Relaxed structures from a DFT study of HBr adsorbed on Si-terminated hexagonal MoSi2(10-11)

They can include metastable forms and reference structures, such as a clean host or a free molecule. Learned potentials proposed many of the starting structures, and made any amorphous part.

A slab (BrHMo18Si42), relaxed in rev-vdW-DF2 with the first 27 atoms held:
62
Lattice="10.3614 0 0 -1.1248 10.3002 0 0 0 22.5" pbc="T T F"
Si 4.466 0.665 6
Si 9.451 2.389 6.018
Si 7.545 4.098 6
Si 2.169 5.822 6.018
Si 0.262 7.532 6
Si 5.248 9.255 6.018
Si 1.502 1.751 6.596
Si 4.58 5.184 6.596
Si 7.659 8.617 6.596
Si 7.383 1.099 7.139
Mo 5.476 2.832 7.148
Si 0.1 4.532 7.139
Mo 8.555 6.265 7.148
Si 3.179 7.965 7.139
Mo 1.273 9.699 7.148
Mo 9.818 0.487 7.717
Mo 2.536 3.92 7.717
Mo 5.614 7.354 7.717
Si 3.408 1.566 8.296
Mo 8.417 3.292 8.287
Si 6.487 4.999 8.296
Mo 1.134 6.726 8.287
Si -0.796 8.433 8.296
Mo 4.213 10.159 8.287
Si 0.491 2.657 8.839
Si 3.57 6.09 8.839
Si 6.649 9.524 8.839
Si 1.391 0.373 9.374
Si 6.365 2.104 9.43
Si 4.471 3.806 9.373
Si 9.444 5.54 9.429
Si 7.549 7.24 9.374
Si 2.16 8.971 9.431
Si 8.768 1.48 10.084
Si 1.486 4.914 10.082
Si 4.565 8.348 10.086
Mo 2.343 2.558 10.477
Mo 5.424 5.992 10.478
Mo 8.5 9.425 10.477
Si 4.273 0.841 10.591
Si 7.353 4.273 10.59
Si 0.07 7.707 10.592
Mo 6.703 0.193 11.181
Mo 9.782 3.625 11.17
Mo 2.501 7.057 11.181
Mo 5.258 3.054 11.615
Mo 8.34 6.487 11.615
Mo 1.054 9.922 11.615
Si 0.317 1.284 11.836
Si 3.392 4.71 11.831
Si 6.478 8.149 11.833
Si 7.661 2.404 12.231
Si 0.379 5.833 12.231
Si 3.453 9.275 12.233
Si 8.779 0.023 12.829
Si 3.221 1.744 12.828
Si 1.483 3.455 12.833
Si 6.28 5.167 12.822
Si 4.571 6.892 12.828
Si 9.382 8.605 12.828
H 8.302 4.994 14.418
Br 8.952 4.314 15.537

A slab (BrHMo18Si42), relaxed in rev-vdW-DF2 with the first 27 atoms held:
62
Lattice="10.3614 0 0 -1.1248 10.3002 0 0 0 22.5" pbc="T T F"
Si 4.466 0.665 6
Si 9.451 2.389 6.018
Si 7.545 4.098 6
Si 2.169 5.822 6.018
Si 0.262 7.532 6
Si 5.248 9.255 6.018
Si 1.502 1.751 6.596
Si 4.58 5.184 6.596
Si 7.659 8.617 6.596
Si 7.383 1.099 7.139
Mo 5.476 2.832 7.148
Si 0.1 4.532 7.139
Mo 8.555 6.265 7.148
Si 3.179 7.965 7.139
Mo 1.273 9.699 7.148
Mo 9.818 0.487 7.717
Mo 2.536 3.92 7.717
Mo 5.614 7.354 7.717
Si 3.408 1.566 8.296
Mo 8.417 3.292 8.287
Si 6.487 4.999 8.296
Mo 1.134 6.726 8.287
Si -0.796 8.433 8.296
Mo 4.213 10.159 8.287
Si 0.491 2.657 8.839
Si 3.57 6.09 8.839
Si 6.649 9.524 8.839
Si 1.392 0.372 9.371
Si 6.365 2.106 9.429
Si 4.47 3.807 9.375
Si 9.444 5.539 9.431
Si 7.549 7.239 9.374
Si 2.161 8.97 9.432
Si 8.769 1.48 10.083
Si 1.487 4.916 10.087
Si 4.565 8.345 10.08
Mo 2.343 2.558 10.478
Mo 5.421 5.992 10.481
Mo 8.5 9.425 10.477
Si 4.272 0.843 10.585
Si 7.356 4.271 10.589
Si 0.072 7.708 10.592
Mo 6.7 0.192 11.169
Mo 9.784 3.624 11.183
Mo 2.504 7.058 11.189
Mo 5.261 3.051 11.615
Mo 8.339 6.487 11.615
Mo 1.052 9.924 11.611
Si 0.313 1.278 11.829
Si 3.397 4.709 11.834
Si 6.475 8.152 11.834
Si 7.66 2.398 12.234
Si 0.378 5.842 12.235
Si 3.45 9.286 12.223
Si 8.764 0.018 12.831
Si 3.231 1.731 12.827
Si 1.494 3.444 12.828
Si 6.32 5.155 12.819
Si 4.588 6.88 12.821
Si 9.381 8.609 12.829
H 4.856 8.338 14.843
Br 4.467 9.511 15.619

A slab (BrHMo18Si42), relaxed in rev-vdW-DF2 with the first 27 atoms held:
62
Lattice="10.3614 0 0 -1.1248 10.3002 0 0 0 22.5" pbc="T T F"
Si 4.466 0.665 6
Si 9.451 2.389 6.018
Si 7.545 4.098 6
Si 2.169 5.822 6.018
Si 0.262 7.532 6
Si 5.248 9.255 6.018
Si 1.502 1.751 6.596
Si 4.58 5.184 6.596
Si 7.659 8.617 6.596
Si 7.383 1.099 7.139
Mo 5.476 2.832 7.148
Si 0.1 4.532 7.139
Mo 8.555 6.265 7.148
Si 3.179 7.965 7.139
Mo 1.273 9.699 7.148
Mo 9.818 0.487 7.717
Mo 2.536 3.92 7.717
Mo 5.614 7.354 7.717
Si 3.408 1.566 8.296
Mo 8.417 3.292 8.287
Si 6.487 4.999 8.296
Mo 1.134 6.726 8.287
Si -0.796 8.433 8.296
Mo 4.213 10.159 8.287
Si 0.491 2.657 8.839
Si 3.57 6.09 8.839
Si 6.649 9.524 8.839
Si 1.392 0.373 9.373
Si 6.365 2.107 9.429
Si 4.47 3.807 9.374
Si 9.442 5.538 9.431
Si 7.549 7.239 9.374
Si 2.161 8.971 9.43
Si 8.769 1.481 10.083
Si 1.486 4.915 10.086
Si 4.565 8.346 10.083
Mo 2.345 2.559 10.478
Mo 5.421 5.991 10.478
Mo 8.501 9.425 10.477
Si 4.274 0.84 10.59
Si 7.352 4.273 10.592
Si 0.07 7.707 10.591
Mo 6.703 0.192 11.17
Mo 9.784 3.623 11.181
Mo 2.499 7.059 11.182
Mo 5.261 3.053 11.615
Mo 8.337 6.489 11.615
Mo 1.055 9.921 11.614
Si 0.314 1.277 11.831
Si 3.399 4.716 11.833
Si 6.475 8.151 11.836
Si 7.662 2.399 12.23
Si 0.374 5.842 12.233
Si 3.457 9.271 12.231
Si 8.766 0.022 12.833
Si 3.201 1.734 12.822
Si 1.492 3.459 12.828
Si 6.303 5.172 12.829
Si 4.576 6.89 12.829
Si 9.379 8.611 12.829
H 5.221 1.535 14.413
Br 5.855 0.833 15.527

A slab (BrHMo18Si42), relaxed in rev-vdW-DF2 with the first 27 atoms held:
62
Lattice="10.3614 0 0 -1.1248 10.3002 0 0 0 22.5" pbc="T T F"
Si 4.466 0.665 6
Si 9.451 2.389 6.018
Si 7.545 4.098 6
Si 2.169 5.822 6.018
Si 0.262 7.532 6
Si 5.248 9.255 6.018
Si 1.502 1.751 6.596
Si 4.58 5.184 6.596
Si 7.659 8.617 6.596
Si 7.383 1.099 7.139
Mo 5.476 2.832 7.148
Si 0.1 4.532 7.139
Mo 8.555 6.265 7.148
Si 3.179 7.965 7.139
Mo 1.273 9.699 7.148
Mo 9.818 0.487 7.717
Mo 2.536 3.92 7.717
Mo 5.614 7.354 7.717
Si 3.408 1.566 8.296
Mo 8.417 3.292 8.287
Si 6.487 4.999 8.296
Mo 1.134 6.726 8.287
Si -0.796 8.433 8.296
Mo 4.213 10.159 8.287
Si 0.491 2.657 8.839
Si 3.57 6.09 8.839
Si 6.649 9.524 8.839
Si 1.391 0.372 9.374
Si 6.364 2.103 9.432
Si 4.471 3.805 9.371
Si 9.444 5.539 9.429
Si 7.549 7.24 9.375
Si 2.161 8.972 9.431
Si 8.769 1.478 10.08
Si 1.486 4.914 10.083
Si 4.566 8.349 10.087
Mo 2.343 2.558 10.477
Mo 5.421 5.992 10.478
Mo 8.5 9.425 10.481
Si 4.276 0.841 10.592
Si 7.351 4.277 10.585
Si 0.073 7.704 10.589
Mo 6.707 0.192 11.189
Mo 9.779 3.625 11.169
Mo 2.501 7.058 11.183
Mo 5.256 3.057 11.611
Mo 8.34 6.484 11.615
Mo 1.057 9.92 11.615
Si 0.318 1.285 11.834
Si 3.392 4.711 11.829
Si 6.476 8.142 11.835
Si 7.654 2.419 12.222
Si 0.378 5.831 12.233
Si 3.457 9.275 12.236
Si 8.792 0.013 12.821
Si 3.223 1.742 12.829
Si 1.483 3.451 12.831
Si 6.309 5.164 12.827
Si 4.572 6.878 12.828
Si 9.399 8.588 12.819
H 9.052 1.468 14.83
Br 8.666 2.64 15.61
